Relaxed surfaces of TlBO3 (R-3c)

Miller indices refer to the conventional cell with roughly a = 4.9 Å, c = 15.9 Å. A slab's termination, or an adsorbate's site, needn't be the most stable one. Unless it was free, the lattice is the bulk crystal's, which may come from another functional.

A (10-14) slab (8 B, 24 O and 8 Tl atoms), relaxed in r2SCAN+rVV10:
40
Lattice="4.9662 0 0 0 7.8367 0 0 0 24.8184" pbc="T T F"
O 0.766 1.722 7.18
O 4.2 5.64 7.18
B 0.098 2.644 7.918
O 3.679 2.681 7.907
O 1.287 6.599 7.907
B 4.868 6.562 7.918
Tl 2.435 0.765 8.058
Tl 2.531 4.684 8.058
O 0.768 3.576 8.733
O 4.198 7.495 8.733
O 1.77 1.046 10.197
O 3.196 4.964 10.197
O 3.849 1.932 10.927
Tl 0.033 3.869 10.905
O 1.118 5.85 10.927
Tl 4.933 7.788 10.905
B 2.47 1.937 10.977
B 2.496 5.855 10.977
O 1.808 2.84 11.771
O 3.159 6.759 11.771
O 0.675 0.307 13.048
O 4.291 4.225 13.048
B 0.013 1.21 13.842
B 4.953 5.129 13.842
O 3.601 1.216 13.891
Tl 2.516 3.196 13.913
O 1.365 5.134 13.891
Tl 2.45 7.115 13.913
O 0.713 2.101 14.621
O 4.253 6.02 14.621
O 3.251 3.489 16.085
O 1.715 7.408 16.085
Tl 0.048 2.382 16.76
Tl 4.919 6.3 16.76
B 2.385 0.503 16.9
O 3.77 0.466 16.911
O 1.196 4.385 16.911
B 2.581 4.422 16.9
O 1.717 1.425 17.638
O 3.249 5.344 17.638

A (10-14) slab (12 B, 36 O and 12 Tl atoms), relaxed in r2SCAN+rVV10 with the first 20 atoms held:
60
Lattice="4.9662 0 0 0 7.8367 0 0 0 30.6811" pbc="T T F"
O 0.688 0.316 13.063
O 4.278 4.234 13.063
B 0 1.188 13.875
O 3.59 1.188 13.875
Tl 2.483 3.147 13.875
B 0 5.106 13.875
O 1.376 5.106 13.875
Tl 2.483 7.066 13.875
O 0.688 2.06 14.687
O 4.278 5.978 14.687
O 3.171 3.463 15.994
O 1.795 7.382 15.994
B 2.483 0.417 16.806
O 3.859 0.417 16.806
Tl 0 2.376 16.806
O 1.107 4.335 16.806
B 2.483 4.335 16.806
Tl 0 6.294 16.806
O 1.795 1.289 17.618
O 3.171 5.207 17.618
O 0.77 1.724 7.187
O 4.196 5.642 7.187
B 0.1 2.645 7.926
O 3.68 2.68 7.907
O 1.286 6.598 7.907
B 4.867 6.563 7.926
Tl 2.444 0.762 8.052
Tl 2.523 4.68 8.052
O 0.766 3.576 8.745
O 4.2 7.494 8.745
O 1.782 1.039 10.19
O 3.184 4.958 10.19
O 3.849 1.945 10.924
Tl 0.021 3.891 10.922
O 1.117 5.864 10.924
Tl 4.945 7.809 10.922
B 2.472 1.938 10.965
B 2.494 5.856 10.965
O 1.795 2.834 11.757
O 3.171 6.753 11.757
O 4.279 2.689 18.924
O 0.688 6.607 18.924
B 4.955 3.585 19.717
B 0.011 7.504 19.717
Tl 2.504 1.632 19.759
O 1.366 3.578 19.757
Tl 2.462 5.55 19.759
O 3.6 7.496 19.757
O 0.701 0.565 20.491
O 4.265 4.484 20.491
O 3.249 1.947 21.936
O 1.717 5.866 21.936
Tl 0.04 0.843 22.629
Tl 4.927 4.761 22.629
O 1.197 2.843 22.774
B 2.583 2.878 22.755
B 2.383 6.797 22.755
O 3.769 6.761 22.774
O 3.253 3.799 23.494
O 1.713 7.718 23.494
